Relaxed structures: Pnma SrZrO3(001) on P-4m2 AlInAs2(112) [zincblende (110)]

1 cell of SrZrO3(001) on 1 of AlInAs2(112), with [100] along [1-10]; the film is strained by +1.3% and +0.5% in the plane and −0.6% along its normal. The learned potential PET-MAD placed the film on the substrate, for up to three pairs of terminations. DFT then relaxed up to 6 Å on each side of the interface, with the rest of the substrate held and the rest of the film rigid, and the same atoms of each slab alone.

The interface (11 Al, 22 As, 11 In, 42 O, 14 Sr and 14 Zr atoms), relaxed in r2SCAN+rVV10:
114
Lattice="5.8546 0 0 0 8.3105 0 0 0 56" pbc="T T F"
As 4.309 1.824 7.077
As 4.106 6.201 7.251
In 5.434 4.046 7.839
Al 5.421 8.14 7.883
In 2.947 1.926 9.355
Al 2.928 6.101 9.408
As 1.459 8.08 9.402
As 1.482 4.103 9.595
As 4.375 6.022 11.442
As 4.35 2.053 11.611
Al 5.842 4.028 11.572
In 5.83 8.201 11.578
As 1.464 3.958 13.537
Al 2.927 1.97 13.626
In 2.927 6.125 13.626
As 1.464 8.292 13.715
As 4.391 1.895 15.614
In 0 4.063 15.703
Al 0 8.218 15.703
As 4.391 6.23 15.793
As 1.464 8.144 17.692
In 2.927 2.001 17.781
Al 2.927 6.156 17.781
As 1.464 4.168 17.87
As 4.391 6.081 19.77
As 4.391 2.106 19.948
Al 0 4.093 19.859
In 0 8.249 19.859
As 1.464 4.019 21.847
Al 2.927 2.031 21.936
In 2.927 6.187 21.936
As 1.464 0.043 22.025
As 4.38 1.936 23.931
In 5.829 4.113 23.996
Al 0.007 8.269 24.006
As 4.387 6.293 24.112
As 1.478 8.178 25.989
In 2.913 2.069 26.103
As 1.463 4.233 26.132
Al 2.945 6.181 26.128
In 5.644 8.251 27.961
Al 0.009 4.154 28.101
As 4.306 2.225 28.297
As 4.167 6.035 28.256
O 0.938 4.165 29.619
O 0.958 8.197 29.759
Zr 2.615 4.084 30.815
Sr 5.804 2.011 30.927
Sr 5.717 6.176 30.905
Zr 2.582 8.239 30.896
O 2.506 2.019 31.07
O 2.534 6.155 31.253
O 4.478 0.04 31.856
O 4.434 3.988 31.857
O 1.425 3.982 32.502
O 1.479 0.041 32.594
O 5.585 6.166 33.417
Sr 2.711 2.038 33.625
Zr 5.515 4.116 33.659
Sr 2.408 6.156 33.733
Zr 5.51 8.22 33.674
O 5.458 2.013 33.919
O 3.822 4.323 34.869
O 3.829 7.994 34.88
O 0.896 4.399 35.334
O 0.895 7.925 35.334
O 2.474 2.006 36.143
Zr 2.581 4.084 36.547
Sr 5.324 6.162 36.504
Zr 2.581 8.24 36.547
Sr 5.693 2.006 36.59
O 2.689 6.162 36.95
O 4.268 0.245 37.76
O 4.267 3.768 37.76
O 1.341 0.244 38.207
O 1.339 3.768 38.206
O 5.616 6.162 39.017
Sr 2.766 2.007 39.377
Zr 5.508 4.084 39.42
Zr 5.508 8.24 39.42
Sr 2.397 6.162 39.463
O 5.401 2.006 39.824
O 3.823 4.4 40.633
O 3.822 7.923 40.633
O 0.896 4.399 41.08
O 0.895 7.925 41.08
O 2.474 2.006 41.889
Sr 5.324 6.162 42.25
Sr 5.693 2.006 42.336
Zr 2.581 4.084 42.293
Zr 2.581 8.24 42.293
O 2.689 6.162 42.697
O 4.268 0.245 43.506
O 4.267 3.768 43.506
O 1.341 0.244 43.953
O 1.339 3.768 43.952
O 5.63 6.162 44.808
Sr 2.781 2.008 45.108
Zr 5.547 4.076 45.194
Sr 2.381 6.163 45.164
Zr 5.547 8.25 45.194
O 5.345 2.007 45.567
O 3.687 4.318 46.224
O 3.688 8.003 46.226
O 0.837 4.269 46.883
O 0.838 8.056 46.883
O 2.405 2.008 47.953
Zr 2.816 4.126 47.978
Zr 2.816 8.2 47.978
Sr 5.665 2.01 48.069
Sr 5.632 6.165 48.234
O 2.388 6.164 48.358
O 4.486 4.033 48.931
O 4.486 8.293 48.931

The strained slab of Pnma SrZrO3(001) alone (42 O, 14 Sr and 14 Zr atoms), relaxed in r2SCAN+rVV10:
70
Lattice="5.8546 0 0 0 8.3105 0 0 0 33.6" pbc="T T F"
O 0.688 4.129 7.287
O 0.688 8.189 7.288
O 2.793 2.004 7.861
Sr 5.38 2.004 7.979
Zr 2.355 4.04 8.243
Sr 5.355 6.159 8.152
Zr 2.356 8.278 8.244
O 2.753 6.159 8.273
O 4.326 0.1 9.338
O 4.325 3.908 9.338
O 1.482 0.165 9.995
O 1.483 3.843 9.995
O 5.684 6.159 10.648
Zr 5.481 4.091 11.028
Zr 5.481 8.228 11.029
Sr 2.796 2.004 11.054
Sr 2.397 6.159 11.105
O 5.395 2.004 11.403
O 3.838 4.393 12.269
O 3.838 7.924 12.269
O 0.893 4.396 12.714
O 0.892 7.922 12.714
O 2.472 2.003 13.524
Zr 2.579 4.08 13.928
Sr 5.322 6.159 13.884
Zr 2.579 8.237 13.928
Sr 5.691 2.003 13.971
O 2.686 6.159 14.331
O 4.265 0.241 15.14
O 4.264 3.765 15.141
O 1.338 0.241 15.588
O 1.337 3.765 15.587
O 5.614 6.159 16.397
Sr 2.763 2.003 16.757
Zr 5.506 4.081 16.801
Sr 2.394 6.159 16.844
Zr 5.506 8.236 16.801
O 5.398 2.003 17.204
O 3.821 4.397 18.013
O 3.819 7.92 18.014
O 0.893 4.396 18.46
O 0.892 7.922 18.461
O 2.472 2.003 19.27
Sr 5.322 6.159 19.631
Sr 5.691 2.003 19.717
Zr 2.579 4.08 19.674
Zr 2.579 8.237 19.674
O 2.686 6.159 20.077
O 4.265 0.241 20.887
O 4.264 3.765 20.887
O 1.338 0.241 21.334
O 1.337 3.765 21.333
O 5.628 6.159 22.188
Sr 2.778 2.005 22.488
Sr 2.379 6.16 22.545
Zr 5.544 4.072 22.574
Zr 5.544 8.247 22.575
O 5.342 2.004 22.947
O 3.685 4.315 23.605
O 3.686 8 23.606
O 0.835 4.266 24.264
O 0.836 8.053 24.264
O 2.402 2.005 25.334
Sr 5.663 2.006 25.449
Zr 2.813 4.123 25.359
Zr 2.813 8.197 25.359
Sr 5.629 6.162 25.615
O 2.385 6.16 25.739
O 4.483 4.03 26.311
O 4.483 8.29 26.312

The interface (11 Al, 22 As, 11 In, 42 O, 14 Sr and 14 Zr atoms), relaxed in r2SCAN+rVV10:
114
Lattice="5.8546 0 0 0 8.3105 0 0 0 56" pbc="T T F"
As 4.309 1.824 6.99
As 4.106 6.201 7.164
In 5.434 4.046 7.752
Al 5.421 8.14 7.796
In 2.947 1.926 9.268
Al 2.928 6.101 9.321
As 1.459 8.08 9.314
As 1.482 4.103 9.508
As 4.375 6.022 11.355
As 4.35 2.053 11.523
Al 5.842 4.028 11.485
In 5.83 8.201 11.491
As 1.464 3.958 13.45
Al 2.927 1.97 13.539
In 2.927 6.125 13.539
As 1.464 8.292 13.628
As 4.391 1.895 15.527
In 0 4.063 15.616
Al 0 8.218 15.616
As 4.391 6.23 15.705
As 1.464 8.144 17.605
In 2.927 2.001 17.694
Al 2.927 6.156 17.694
As 1.464 4.168 17.783
As 4.391 6.081 19.682
Al 0 4.093 19.771
In 0 8.249 19.771
As 4.391 2.106 19.86
Al 2.927 2.031 21.849
As 1.464 4.019 21.76
In 2.927 6.187 21.849
As 1.464 0.043 21.938
As 4.384 1.938 23.844
In 5.828 4.12 23.909
Al 0.005 8.265 23.917
As 4.379 6.294 24.027
As 1.472 8.174 25.902
In 2.901 2.066 26.002
As 1.459 4.23 26.047
Al 2.95 6.178 26.053
In 5.642 8.289 27.876
Al 0.005 4.158 28.018
As 4.258 2.229 28.22
As 4.203 6.037 28.162
O 0.939 4.168 29.532
O 0.967 0.038 29.669
Zr 2.62 4.203 30.729
Zr 2.588 0.038 30.81
Sr 5.751 2.102 30.835
Sr 5.793 6.266 30.822
O 2.525 6.263 31.007
O 2.513 2.127 31.152
O 4.439 4.283 31.768
O 4.485 8.25 31.767
O 1.426 4.296 32.416
O 1.481 8.248 32.508
O 5.584 2.116 33.341
Sr 2.703 6.245 33.546
Zr 5.512 0.06 33.588
Sr 2.413 2.126 33.645
Zr 5.516 4.166 33.573
O 5.462 6.268 33.832
O 3.83 0.284 34.794
O 3.821 3.961 34.783
O 0.897 0.357 35.249
O 0.896 3.882 35.249
O 2.476 6.275 36.058
Sr 5.326 2.119 36.419
Zr 2.583 0.041 36.462
Zr 2.583 4.198 36.462
Sr 5.695 6.275 36.505
O 2.691 2.119 36.865
O 4.27 4.513 37.675
O 4.268 8.037 37.675
O 1.342 4.512 38.122
O 1.341 8.036 38.121
O 5.618 2.119 38.932
Zr 5.51 0.042 39.335
Zr 5.51 4.197 39.335
Sr 2.767 6.275 39.292
Sr 2.398 2.119 39.378
O 5.402 6.275 39.739
O 3.825 0.358 40.548
O 3.824 3.881 40.548
O 0.897 0.357 40.995
O 0.896 3.882 40.995
O 2.476 6.275 41.804
Zr 2.583 0.041 42.208
Sr 5.326 2.119 42.165
Zr 2.583 4.198 42.208
Sr 5.695 6.275 42.252
O 2.691 2.119 42.612
O 4.27 4.513 43.421
O 4.268 8.037 43.421
O 1.342 4.512 43.868
O 1.341 8.036 43.868
O 5.498 2.135 44.691
Zr 5.489 0.042 45.085
Sr 2.498 2.089 45.095
Zr 5.554 4.198 45.099
Sr 2.739 6.277 45.081
O 5.453 6.278 45.464
O 3.695 4.022 46.154
O 1.153 0.495 46.432
O 4.057 0.222 46.581
O 0.814 3.942 46.844
O 2.439 6.286 47.775
Zr 2.785 4.166 47.9
Zr 2.255 0.106 47.989
Sr 5.555 6.238 47.98
Sr 5.391 2.076 48.053
O 2.697 2.11 48.283
O 4.434 4.31 48.887
O 0.615 8.304 49.016

The strained slab of Pnma SrZrO3(001) alone (42 O, 14 Sr and 14 Zr atoms), relaxed in r2SCAN+rVV10:
70
Lattice="5.8546 0 0 0 8.3105 0 0 0 33.6" pbc="T T F"
O 0.69 0.088 7.203
O 0.69 4.148 7.204
O 2.794 6.273 7.776
Sr 5.382 6.273 7.893
Sr 5.357 2.118 8.068
Zr 2.357 -0.001 8.159
O 2.755 2.118 8.188
Zr 2.357 4.237 8.16
O 4.328 4.37 9.253
O 4.327 8.176 9.253
O 1.484 4.434 9.911
O 1.484 8.112 9.911
O 5.685 2.118 10.563
Zr 5.483 0.049 10.944
Zr 5.483 4.187 10.944
Sr 2.397 2.118 11.022
Sr 2.798 6.274 10.97
O 5.397 6.273 11.319
O 3.839 0.351 12.184
O 3.839 3.883 12.184
O 0.895 0.354 12.63
O 0.894 3.88 12.63
O 2.473 6.272 13.439
Zr 2.58 0.039 13.843
Sr 5.323 2.117 13.8
Zr 2.58 4.196 13.843
Sr 5.692 6.272 13.886
O 2.688 2.117 14.247
O 4.267 4.51 15.056
O 4.266 8.034 15.056
O 1.34 4.51 15.504
O 1.338 8.034 15.503
O 5.615 2.117 16.313
Zr 5.507 0.04 16.716
Zr 5.507 4.195 16.716
Sr 2.764 6.273 16.673
Sr 2.396 2.117 16.759
O 5.4 6.272 17.12
O 3.822 0.355 17.929
O 3.821 3.879 17.929
O 0.895 0.354 18.376
O 0.894 3.88 18.376
O 2.473 6.272 19.186
Sr 5.323 2.117 19.546
Zr 2.58 0.039 19.589
Zr 2.58 4.196 19.589
Sr 5.692 6.272 19.633
O 2.688 2.117 19.993
O 4.267 4.51 20.802
O 4.266 8.034 20.802
O 1.34 4.51 21.25
O 1.338 8.034 21.249
O 5.495 2.133 22.072
Zr 5.486 0.039 22.466
Sr 2.495 2.087 22.476
Zr 5.551 4.196 22.481
Sr 2.736 6.274 22.462
O 5.45 6.276 22.845
O 3.692 4.019 23.536
O 1.15 0.493 23.814
O 4.054 0.22 23.962
O 0.811 3.94 24.226
O 2.436 6.283 25.156
Zr 2.782 4.164 25.281
Zr 2.252 0.104 25.371
Sr 5.389 2.074 25.434
Sr 5.552 6.236 25.361
O 2.694 2.108 25.664
O 4.431 4.308 26.268
O 0.612 8.302 26.397
